Relaxed surfaces of PdTaW2 (P42/mmc)

Miller indices refer to the conventional cell with roughly a = 5.0 Å, c = 5.2 Å. A slab's termination, or an adsorbate's site, needn't be the most stable one. Unless it was free, the lattice is the bulk crystal's, which may come from another functional.

A (001) slab (6 Pd, 6 Ta and 12 W atoms), relaxed in r2SCAN with the first 8 atoms held:
24
Lattice="5.0373 0 0 0 5.0373 0 0 0 28.8462" pbc="T T F"
Ta 0 0 12.521
W 2.519 1.255 13.789
Pd 0 2.519 13.789
W 2.519 3.782 13.789
Ta 0 0 15.057
Pd 2.519 0 16.325
W 1.255 2.519 16.325
W 3.782 2.519 16.325
Ta 0 0 7.517
Pd 0 2.519 8.451
W 2.519 1.242 8.851
W 2.519 3.795 8.851
Ta 0 0 9.967
W 1.266 2.519 11.177
W 3.771 2.519 11.177
Pd 2.519 0 11.335
Ta 0 0 17.614
W 2.519 1.268 18.846
Pd 0 2.519 18.764
W 2.519 3.769 18.846
Ta 0 0 20.36
W 1.245 2.519 21.112
W 3.793 2.519 21.112
Pd 2.519 0 21.409

A (001) slab (12 Pd, 12 Ta and 24 W atoms), relaxed in r2SCAN:
48
Lattice="7.1238 0 0 0 7.1238 0 0 0 30.114" pbc="T T F"
Ta 0 0 7.545
Pd 1.764 1.764 8.619
Pd 5.36 5.36 8.619
W 4.489 0.879 8.938
W 6.245 2.634 8.938
W 0.879 4.489 8.938
W 2.634 6.245 8.938
Ta 3.562 3.562 9.692
Ta 0 0 9.986
W 2.682 0.899 11.21
W 0.899 2.682 11.21
W 6.224 4.442 11.21
W 4.442 6.224 11.21
Pd 5.338 1.786 11.369
Pd 1.786 5.338 11.369
Ta 3.562 3.562 12.463
Ta 0 0 12.552
Pd 1.787 1.787 13.72
Pd 5.337 5.337 13.72
W 4.455 0.894 13.845
W 6.229 2.669 13.845
W 0.894 4.455 13.845
W 2.669 6.229 13.845
Ta 3.562 3.562 15.014
Ta 0 0 15.1
W 2.667 0.893 16.27
W 0.893 2.667 16.27
W 6.231 4.456 16.27
W 4.456 6.231 16.27
Pd 5.349 1.775 16.394
Pd 1.775 5.349 16.394
Ta 3.562 3.562 17.563
Ta 0 0 17.651
Pd 1.776 1.776 18.745
Pd 5.348 5.348 18.745
W 4.461 0.88 18.904
W 6.243 2.662 18.904
W 0.88 4.461 18.904
W 2.662 6.243 18.904
Ta 3.562 3.562 20.128
Ta 0 0 20.422
W 2.683 0.928 21.176
W 0.928 2.683 21.176
W 6.196 4.441 21.176
W 4.441 6.196 21.176
Pd 5.326 1.798 21.495
Pd 1.798 5.326 21.495
Ta 3.562 3.562 22.569

A (112) slab (10 Pd, 10 Ta and 20 W atoms), relaxed in r2SCAN:
40
Lattice="7.1238 0 0 0 8.7446 0 0 0 24.1924" pbc="T T F"
W 4.224 2.328 7.846
W 6.461 6.701 7.846
Pd 1.708 1.344 7.931
Pd 1.854 5.716 7.931
Ta 7.061 3.346 7.996
Ta 3.624 7.718 7.996
W 6.051 0.798 8.62
W 4.634 5.17 8.62
W 2.72 3.7 9.471
W 0.842 8.073 9.471
Ta 3.557 0.746 9.957
Ta 0.005 5.119 9.957
Pd 5.35 2.973 10.194
Pd 5.335 7.345 10.194
W 0.899 2.257 10.527
W 2.663 6.629 10.527
W 6.263 0.762 11.547
W 4.423 5.134 11.547
Pd 1.781 0.059 12.096
Ta 3.492 2.245 12.096
Pd 1.781 4.431 12.096
Ta 0.07 6.617 12.096
W 6.263 3.728 12.646
W 4.423 8.101 12.646
W 0.899 2.233 13.665
W 2.663 6.605 13.665
Pd 5.35 1.518 13.999
Pd 5.335 5.89 13.999
Ta 3.557 3.744 14.235
Ta 0.005 8.116 14.235
W 2.72 0.79 14.722
W 0.842 5.162 14.722
W 6.051 3.693 15.573
W 4.634 8.065 15.573
Ta 7.061 1.144 16.196
Ta 3.624 5.517 16.196
W 4.224 2.162 16.346
Pd 1.708 3.146 16.262
W 6.461 6.534 16.346
Pd 1.854 7.519 16.262

A (111) slab (16 Pd, 16 Ta and 32 W atoms), relaxed in r2SCAN:
64
Lattice="7.1479 0 0 0.0481 12.3527 0 0 0 26.5592" pbc="T T F"
Pd 0.084 2.086 7.687
Ta 4.165 2.504 8.34
Ta 0.545 8.722 8.357
W 2.014 4.437 8.453
W 4.721 5.496 8.53
W 5.594 10.627 8.461
W 1.156 11.638 8.508
Pd 0.09 6.173 8.745
Pd 3.649 12.327 8.74
W 6.374 0.457 9.636
W 1.865 2.199 9.634
Ta 6.205 3.551 9.609
W 5.379 8.389 9.639
Ta 2.702 9.666 9.57
W 2.874 6.678 9.659
Pd 3.642 4.117 10.578
Pd 0.106 10.308 10.597
W 1.854 0.027 11.007
W 4.5 1.514 11.012
Ta 0.93 4.671 11.019
W 5.46 6.208 11.005
W 0.941 7.708 10.968
Ta 4.514 10.84 11.018
Pd 0.069 2.073 11.83
Pd 3.647 8.253 11.886
W 2.759 2.561 12.605
W 5.49 4.176 12.609
Ta 2.71 5.728 12.574
W 6.331 8.723 12.58
W 1.953 10.34 12.591
Ta 6.293 11.905 12.579
Pd 3.605 0.022 13.287
Pd 0.089 6.21 13.272
W 5.352 2.055 13.95
Ta 0.985 0.503 13.985
W 0.936 3.671 13.955
Ta 4.597 6.679 13.98
W 1.789 8.244 13.968
W 4.56 9.861 13.979
Pd 3.625 4.158 14.729
Pd 0.096 10.331 14.674
Ta 2.764 1.56 15.54
W 6.342 4.718 15.547
Ta 6.376 7.744 15.541
W 5.382 0.024 15.554
W 1.84 6.205 15.552
W 2.801 10.876 15.591
Pd 0.052 2.115 15.981
Pd 3.636 8.276 15.962
Ta 4.637 2.681 16.95
W 1.829 4.032 16.925
W 4.468 5.774 16.924
W 5.512 10.195 16.92
W 0.868 11.907 16.901
Ta 1.041 8.918 16.989
Pd 3.605 0.059 17.814
Pd 0.093 6.257 17.819
W 6.121 0.735 18.03
W 1.68 1.795 18.106
W 2.586 6.947 18.051
W 5.296 7.957 18.098
Ta 6.677 3.728 18.219
Ta 3.198 9.862 18.202
Pd 3.61 4.146 18.872

A (101) slab (12 Pd, 12 Ta and 24 W atoms), relaxed in r2SCAN:
48
Lattice="7.1479 0 0 0 10.0746 0 0 0 25.6216" pbc="T T F"
Pd 7.141 0.016 7.717
Pd 3.706 7.469 7.752
Ta 4.149 4.728 8.334
Ta 4.206 0.164 8.394
W 6.543 2.617 8.451
W 6.57 7.433 8.528
W 1.832 1.264 9.407
W 1.767 3.78 9.371
W 1.798 6.323 9.359
W 1.867 8.828 9.435
W 4.517 2.468 9.895
Ta 6.281 5.089 9.893
W 4.657 7.646 10.142
Ta 6.181 10.042 10.113
Pd 3.736 5.06 10.988
Pd 7.06 2.52 11.073
Pd 0.055 7.571 11.149
Pd 3.639 0.022 11.157
W 2.656 2.583 11.83
Ta 0.951 5.032 11.838
Ta 0.928 0.031 11.915
W 2.728 7.521 11.874
W 5.405 3.8 12.78
W 5.412 6.304 12.753
W 5.438 8.838 12.842
W 5.43 1.266 12.868
W 0.967 2.483 13.748
Ta 2.767 5.069 13.706
W 1.038 7.621 13.791
Ta 2.743 10.069 13.784
Pd 3.639 2.534 14.473
Pd 0.056 5.059 14.464
Pd 3.782 7.557 14.548
Pd 7.106 0.023 14.633
W 6.185 2.608 15.48
Ta 4.661 5.005 15.508
Ta 4.562 0.051 15.729
W 6.325 7.506 15.726
W 1.828 3.791 16.187
W 1.862 6.301 16.215
W 1.897 1.286 16.262
W 1.928 8.817 16.25
W 4.273 2.396 17.093
Ta 6.636 5.201 17.228
W 4.299 7.654 17.171
Ta 6.693 9.765 17.288
Pd 7.136 2.432 17.87
Pd 3.701 5.053 17.904

A (212) slab (28 Pd, 28 Ta and 56 W atoms), relaxed in r2SCAN:
112
Lattice="11.279 0 0 -4.5604 13.549 0 0 0 26.6888" pbc="T T F"
Pd 3.745 2.785 7.34
Pd 4.247 12.907 7.547
Ta -4.343 13.122 7.634
W 1.339 2.03 8.133
Ta 5.705 1.428 8.324
Pd 3.42 8.66 8.426
W -0.879 9.121 8.385
W 3.177 0.01 8.482
W 7.718 3.205 8.496
W 5.827 10.051 8.468
W 1.317 6.724 8.683
W 10.228 1.642 8.824
Pd 2.167 4.381 8.996
Ta -0.915 4.463 9.026
W 7.969 8.296 8.983
Ta -2.993 11.29 9.009
Ta 4.926 4.605 9.061
Pd 0.023 11.429 9.068
Ta 2.622 11.537 9.135
W 7.986 0.712 9.74
W 5.766 7.53 9.669
W 7.807 5.337 9.905
Pd -1.161 6.984 9.86
W 1.096 8.823 9.935
W 5.58 12.153 9.856
W 3.4 1.948 10.014
Pd 1.049 0.296 10.18
W 3.448 6.691 10.303
W 5.704 0.008 10.612
Ta 3.962 9.87 10.731
Ta 0.525 3.013 10.758
Ta 6.142 2.991 10.765
Ta -1.674 9.853 10.768
Pd 8.97 2.961 10.913
Pd 6.805 9.857 10.974
W 1.144 5.971 11.203
W -1.213 12.799 11.208
W 3.335 3.991 11.546
W 7.894 7.301 11.584
W 10.114 0.488 11.701
Pd 5.617 5.574 11.677
W 1.166 10.643 11.714
Pd 3.366 12.358 11.749
W -1.099 5.14 12.045
W -3.378 12.036 12.232
Ta -0.565 8.198 12.449
Pd 2.306 8.179 12.408
Ta 5.06 8.245 12.425
Ta 1.655 1.516 12.553
Ta 7.293 1.495 12.566
Pd 4.437 1.572 12.569
W 7.871 4.518 12.889
W 5.607 11.316 12.953
W 10.142 2.468 13.331
Pd 1.14 4.104 13.344
Pd -1.14 10.878 13.344
W 1.024 12.662 13.262
W 3.417 5.74 13.358
W 7.975 9.095 13.427
W 3.392 10.441 13.735
W 5.688 3.69 13.8
Pd -2.156 6.636 14.12
Ta 0.625 6.692 14.136
Ta 6.266 6.713 14.123
Ta 2.845 0.01 14.24
Pd 11.253 0.029 14.281
Ta 3.939 13.512 14.263
W 1.098 9.721 14.457
W 3.38 3.068 14.644
Pd 5.633 9.399 14.94
Pd 7.943 2.634 15.012
W 3.445 7.72 14.988
W -3.446 11.114 14.975
W 5.665 0.907 15.104
W -1.055 4.217 15.143
W 1.136 2.236 15.485
W -1.067 8.958 15.48
Pd 2.194 11.9 15.714
Pd 4.589 5.247 15.775
Ta 1.755 5.195 15.931
Ta 7.417 5.217 15.923
Ta -0.606 11.904 15.92
Ta 5.037 11.887 15.958
W 7.856 8.2 16.077
W 10.111 1.517 16.386
Pd 1.231 7.911 16.509
W -1.12 6.26 16.675
Pd 3.441 1.224 16.829
W 5.752 2.871 16.784
W 3.419 9.603 16.833
W -3.377 12.934 16.754
W 5.573 7.496 16.949
W 7.793 0.678 17.019
Ta 8.633 3.602 17.627
Ta 6.377 10.22 17.553
Pd -2.303 10.328 17.621
Ta 3.195 3.745 17.663
Pd 0.113 3.827 17.692
Ta 0.713 10.467 17.68
W 1.03 13.461 17.706
W 3.331 6.566 17.864
W 0.964 1.484 18.006
W 5.841 5.003 18.193
W -0.897 8.198 18.207
W 3.172 11.706 18.221
W -1.401 12.636 18.304
Pd 5.579 13.097 18.263
Ta 7.855 6.78 18.365
W 0.941 6.178 18.556
Ta 2.063 8.634 19.054
Pd 4.751 8.85 19.142
Pd -1.464 5.423 19.349

A (102) slab (20 Pd, 20 Ta and 40 W atoms), relaxed in r2SCAN:
80
Lattice="5.0373 0 0 0 22.558 0 0 0 26.2245" pbc="T T F"
Pd 2.519 22.469 7.648
W 2.519 4.598 8.424
W 2.519 15.827 8.407
Ta 0 0.374 8.512
Pd 0 3.314 8.528
Ta 0 11.69 8.507
Pd 0 14.502 8.457
Ta 0 6.151 8.565
Ta 0 17.325 8.602
W 1.233 9.101 8.83
W 3.804 9.101 8.83
W 1.225 20.306 8.849
W 3.812 20.306 8.849
W 2.519 2.245 9.142
W 2.519 13.578 9.286
Pd 2.519 6.926 9.536
Pd 2.519 18.12 9.57
W 2.519 11.231 9.999
W 2.519 0.107 10.421
Ta 0 1.706 10.753
W 1.261 4.576 10.804
W 3.776 4.576 10.804
Ta 0 7.364 10.826
Ta 0 12.969 10.772
W 1.262 15.78 10.843
W 3.775 15.78 10.843
Ta 0 18.598 10.841
Pd 0 10.234 10.949
Pd 0 21.488 10.95
W 2.519 20.319 11.376
W 2.519 9.129 11.524
Pd 2.519 2.4 11.944
Pd 2.519 13.493 12.046
W 2.519 6.73 12.415
W 2.519 18.054 12.506
W 1.264 0.075 13.087
W 3.773 0.075 13.087
Ta 0 2.891 13.066
Pd 0 5.67 13.112
W 1.264 11.265 13.138
W 3.773 11.265 13.138
Ta 0 14.144 13.082
Pd 0 16.949 13.112
Ta 0 19.754 13.143
Ta 0 8.449 13.158
W 2.519 15.844 13.718
W 2.519 4.61 13.809
Pd 2.519 20.405 14.179
Pd 2.519 8.94 14.281
W 2.519 2.211 14.7
W 2.519 13.58 14.848
Pd 0 1.106 15.276
Pd 0 12.41 15.274
Ta 0 3.976 15.399
W 1.261 6.764 15.421
W 3.776 6.764 15.421
Ta 0 15.3 15.383
W 1.262 18.118 15.382
W 3.775 18.118 15.382
Ta 0 9.634 15.472
Ta 0 20.929 15.452
W 2.519 11.233 15.804
W 2.519 0.109 16.226
Pd 2.519 4.414 16.688
Pd 2.519 15.778 16.655
W 2.519 20.32 16.939
W 2.519 9.095 17.082
W 1.233 2.239 17.395
W 3.804 2.239 17.395
W 1.225 13.592 17.376
W 3.812 13.592 17.376
Ta 0 16.573 17.622
Ta 0 5.189 17.66
Pd 0 8.026 17.697
Ta 0 10.966 17.712
Ta 0 22.208 17.718
W 2.519 6.742 17.801
W 2.519 18.071 17.818
Pd 0 19.396 17.767
Pd 2.519 11.429 18.576

A (211) slab (10 Pd, 10 Ta and 20 W atoms), relaxed in r2SCAN:
40
Lattice="7.1479 0 0 -0.0481 8.7444 0 0 0 24.1677" pbc="T T F"
Ta 4.202 5.289 7.722
W 6.53 0.7 7.846
Pd 1.754 4.242 7.92
Pd 1.876 8.64 7.959
W 3.734 1.866 8.111
W 0.015 6.248 8.177
Ta 6.082 3.614 8.482
W 4.609 8.034 8.609
Ta 0.892 2.228 9.448
W 2.694 6.577 9.46
W 3.611 3.606 9.924
W 7.092 8.005 9.959
Pd 5.399 1.452 10.196
Pd 5.345 5.804 10.161
Ta 2.701 0.742 10.526
W 0.868 5.097 10.492
W 6.287 3.603 11.545
Ta 4.421 7.963 11.556
W 0.099 0.723 12.114
Pd 1.799 2.892 12.084
W 3.499 5.061 12.053
Pd 1.775 7.264 12.084
W 4.459 2.181 12.622
Ta 6.277 6.566 12.612
Ta 0.897 5.042 13.642
W 2.73 0.687 13.676
Pd 5.347 4.332 13.972
Pd 5.352 8.724 14.007
W 7.135 2.178 14.243
W 3.606 6.523 14.209
Ta 2.706 3.556 14.719
W 0.856 7.951 14.708
W 6.089 6.495 15.559
Ta 4.664 2.17 15.686
W 3.534 8.281 15.99
W 7.012 3.918 16.057
Pd 1.844 1.542 16.248
Pd 1.673 5.888 16.209
W 4.216 5.084 16.322
Ta 6.544 0.495 16.446

A (100) slab (6 Pd, 6 Ta and 12 W atoms), relaxed in r2SCAN with the first 8 atoms held:
24
Lattice="5.0373 0 0 0 5.0713 0 0 0 28.7487" pbc="T T F"
W 2.519 2.536 12.487
Pd 2.519 0 13.743
Ta 0 1.268 13.743
Ta 0 3.804 13.743
W 2.519 2.536 14.998
W 1.255 0 16.261
W 3.782 0 16.261
Pd 0 2.536 16.261
W 2.519 2.536 7.615
Pd 2.519 0 8.501
Ta 0 1.287 8.747
Ta 0 3.784 8.747
W 2.519 2.536 9.962
W 1.247 0 11.17
W 3.791 0 11.17
Pd 0 2.536 11.248
W 2.519 2.536 17.562
Pd 2.519 0 18.707
Ta 0 1.26 18.769
Ta 0 3.811 18.769
W 2.519 2.536 20.173
W 1.289 0 21.064
W 3.749 0 21.064
Pd 0 2.536 21.299

A (201) slab (20 Pd, 20 Ta and 40 W atoms), relaxed in r2SCAN:
80
Lattice="5.0373 0 0 0 22.6493 0 0 0 26.1788" pbc="T T F"
Pd 0 1.29 7.569
Ta 0 7.727 8.188
Ta 0 19.095 8.185
Pd 2.519 9.168 8.469
Pd 2.519 20.508 8.498
W 2.519 0.893 8.661
W 2.519 12.2 8.654
W 1.302 3.418 8.843
W 3.735 3.418 8.843
W 2.519 6.409 8.802
W 1.305 14.782 8.849
W 3.733 14.782 8.849
W 2.519 17.77 8.793
Ta 0 21.534 9.034
Ta 0 10.131 9.052
Pd 0 5.58 9.593
Pd 0 16.947 9.583
Ta 0 12.472 10.071
Ta 0 1.111 10.303
W 2.519 10.807 10.703
W 2.519 22.153 10.75
W 1.246 7.974 10.796
W 3.792 7.974 10.796
W 1.25 19.313 10.79
W 3.788 19.313 10.79
W 2.519 5.083 10.893
W 2.519 16.405 10.862
Pd 2.519 2.295 10.997
Pd 2.519 13.574 10.951
Ta 0 3.393 11.51
Ta 0 14.696 11.491
Pd 0 10.253 11.862
Pd 0 21.507 11.889
Ta 0 5.763 12.434
Ta 0 17.095 12.411
W 2.519 9.646 12.952
W 2.519 20.974 12.988
W 1.243 1.172 13.106
W 3.795 1.172 13.106
Pd 2.519 6.843 13.089
W 1.243 12.515 13.073
W 3.795 12.515 13.073
Pd 2.519 18.168 13.089
W 2.519 4.041 13.226
W 2.519 15.362 13.191
Ta 0 7.924 13.745
Ta 0 19.241 13.768
Pd 0 3.434 14.317
Pd 0 14.829 14.29
Ta 0 10.294 14.669
Ta 0 21.64 14.688
Pd 2.519 0.113 15.227
Pd 2.519 11.392 15.182
W 2.519 8.604 15.286
W 2.519 19.931 15.317
W 1.246 5.713 15.383
W 3.792 5.713 15.383
W 2.519 14.184 15.429
W 1.25 17.023 15.389
W 3.788 17.023 15.389
W 2.519 2.88 15.475
Ta 0 12.575 15.876
Ta 0 1.215 16.108
Pd 0 8.107 16.586
Pd 0 19.389 16.595
Ta 0 3.556 17.126
Ta 0 14.802 17.144
W 1.302 10.269 17.336
W 3.735 10.269 17.336
W 1.305 21.554 17.33
W 3.733 21.554 17.33
W 2.519 7.278 17.377
W 2.519 18.566 17.386
W 2.519 1.487 17.525
W 2.519 12.793 17.517
Pd 2.519 4.519 17.709
Pd 2.519 15.829 17.681
Ta 0 5.959 17.991
Ta 0 17.241 17.994
Pd 0 12.397 18.61

A (221) slab (28 Pd, 28 Ta and 56 W atoms), relaxed in r2SCAN:
112
Lattice="11.3247 0 0 -4.4813 13.5246 0 0 0 26.6677" pbc="T T F"
Pd 1.35 2.205 7.701
W 10.258 0.915 7.774
W 8.093 7.702 7.798
Ta 7.768 2.449 8.12
Ta 5.527 9.2 8.131
Pd 2.549 6.378 8.34
Pd 0.272 13.109 8.332
W 5.661 6.41 8.403
W 3.367 13.173 8.384
W -0.151 6.247 8.6
W -2.446 13.007 8.584
Ta 10.119 3.412 8.77
Ta 7.868 10.189 8.783
Pd 5.71 3.858 8.948
Pd 3.462 10.61 8.949
W 8.127 5.63 9.148
W 5.868 12.373 9.153
W 3.641 2.308 9.303
W 1.394 9.042 9.337
Ta 1.111 4.065 9.649
Ta -1.114 10.765 9.62
W 6.335 1.081 9.87
W 4.132 7.838 9.897
W -1.614 7.872 9.88
W 0.557 1.022 9.966
Pd 9.125 1.182 10.202
Pd 6.93 7.959 10.209
Ta 3.409 4.912 10.374
Ta 1.148 11.675 10.369
W 3.337 0.204 10.696
W 7.896 3.587 10.717
W 1.11 6.973 10.723
W 5.639 10.34 10.723
Pd -1.116 5.22 10.979
Pd -3.346 11.95 10.976
Ta 5.744 5.644 11.149
Ta 3.485 12.399 11.144
W 5.146 2.664 11.517
W 2.908 9.432 11.509
W -0.46 2.646 11.726
Pd 2.323 2.609 11.693
Pd 0.1 9.374 11.725
W -2.669 9.397 11.754
Ta 7.991 6.352 12.148
Ta 5.737 13.106 12.143
Pd 5.724 0.121 12.411
Pd 3.491 6.891 12.428
W 1.33 5.116 12.511
W -0.921 11.867 12.493
W 8.017 1.78 12.562
W 5.793 8.541 12.571
Ta 1.161 0.383 12.928
Ta -1.068 7.147 12.95
W 4.043 4.218 13.243
Pd 6.843 4.144 13.334
Pd 4.603 10.906 13.334
W 1.813 10.987 13.252
W 9.644 4.07 13.425
W 7.393 10.825 13.416
Ta 3.43 1.14 13.718
Ta 1.201 7.904 13.739
W 5.67 6.507 14.106
W 3.413 13.271 14.097
Pd 10.196 1.396 14.239
W 1.033 3.172 14.156
W -1.198 9.945 14.174
Pd 7.962 8.166 14.257
Ta 5.695 1.935 14.519
Ta 3.469 8.706 14.524
W 2.822 5.641 14.942
Pd -2.219 12.438 14.943
W 0.55 12.415 14.913
Pd 0.039 5.679 14.974
W 8.541 5.624 15.15
W 6.298 12.379 15.159
Ta 7.943 2.643 15.519
Ta 5.721 9.413 15.524
Pd 3.478 3.067 15.689
Pd 1.227 9.862 15.692
W 1.252 1.314 15.944
W 3.566 11.472 15.945
W 5.791 4.701 15.95
W -0.975 8.083 15.971
Ta -1.047 3.376 16.294
Ta -3.267 10.137 16.299
Pd 6.757 0.329 16.459
Pd 4.562 7.105 16.466
W 1.806 7.266 16.702
W 3.976 0.416 16.787
W 9.555 0.449 16.771
W 7.352 7.207 16.797
Ta 1.251 4.222 17.019
Ta -1.006 11.047 17.048
W -3.513 12.77 17.331
W -1.278 5.98 17.364
W 5.56 2.658 17.52
W 3.338 9.439 17.515
Pd 7.977 4.429 17.72
Pd 5.743 11.202 17.719
Ta 3.568 4.875 17.898
Ta 1.337 11.623 17.885
W 2.514 2.04 18.068
W 0.327 8.804 18.084
Pd -0.186 1.909 18.328
W 8.026 1.877 18.265
W 5.838 8.639 18.283
Pd -2.391 8.703 18.336
Ta 5.919 5.838 18.548
Ta 3.679 12.612 18.537
W 5.594 0.586 18.869
W 3.429 7.372 18.893
Pd 1.013 6.082 18.967

A (210) slab (20 Pd, 20 Ta and 40 W atoms), relaxed in r2SCAN:
80
Lattice="5.0713 0 0 0 22.5275 0 0 0 26.1638" pbc="T T F"
Pd 0 20.223 7.51
W 0 2.35 8.347
W 0 13.647 8.314
Pd 2.536 1.03 8.499
Pd 2.536 12.277 8.467
W 2.536 3.803 8.712
Ta 1.293 6.795 8.727
Ta 3.778 6.795 8.727
W 2.536 9.472 8.653
W 2.536 15.054 8.71
Ta 1.291 18.085 8.743
Ta 3.78 18.085 8.743
W 2.536 20.706 8.673
W 0 22.518 9.123
W 0 11.335 9.188
Pd 0 4.648 9.588
Pd 0 15.911 9.596
W 0 9.004 10.018
W 0 20.301 10.297
Ta 1.259 2.253 10.803
Ta 3.812 2.253 10.803
W 2.536 5.067 10.819
W 2.536 10.696 10.767
Ta 1.261 13.513 10.809
Ta 3.811 13.513 10.809
W 2.536 16.336 10.825
W 2.536 21.965 10.791
Pd 2.536 7.906 10.911
Pd 2.536 19.15 10.969
W 0 6.827 11.443
W 0 18.054 11.432
Pd 0 0.025 11.93
Pd 0 11.225 11.959
W 0 4.485 12.456
W 0 15.752 12.479
W 2.536 0.593 13.049
W 2.536 11.874 13.035
Pd 2.536 3.379 13.082
W 2.536 6.165 13.114
Ta 1.262 8.999 13.062
Ta 3.809 8.999 13.062
Pd 2.536 14.643 13.082
W 2.536 17.411 13.129
Ta 1.262 20.286 13.102
Ta 3.809 20.286 13.102
W 0 2.273 13.708
W 0 13.534 13.684
Pd 0 6.733 14.234
Pd 0 18.061 14.205
W 0 11.232 14.732
W 0 22.459 14.72
Pd 2.536 10.136 15.194
W 2.536 1.691 15.345
W 2.536 12.95 15.339
Pd 2.536 21.38 15.253
Ta 1.259 4.506 15.36
Ta 3.812 4.506 15.36
W 2.536 7.32 15.373
Ta 1.261 15.773 15.355
Ta 3.811 15.773 15.355
W 2.536 18.59 15.397
W 0 8.985 15.867
W 0 20.282 16.146
Pd 0 2.11 16.576
Pd 0 13.374 16.567
W 0 6.768 17.041
W 0 17.95 16.975
Ta 1.291 11.201 17.421
Ta 3.78 11.201 17.421
Ta 1.293 22.491 17.437
Ta 3.778 22.491 17.437
W 2.536 2.955 17.452
W 2.536 8.58 17.491
W 2.536 14.232 17.454
W 2.536 19.813 17.511
Pd 2.536 5.728 17.665
Pd 2.536 17.009 17.696
W 0 4.408 17.816
W 0 15.639 17.85
Pd 0 9.063 18.654
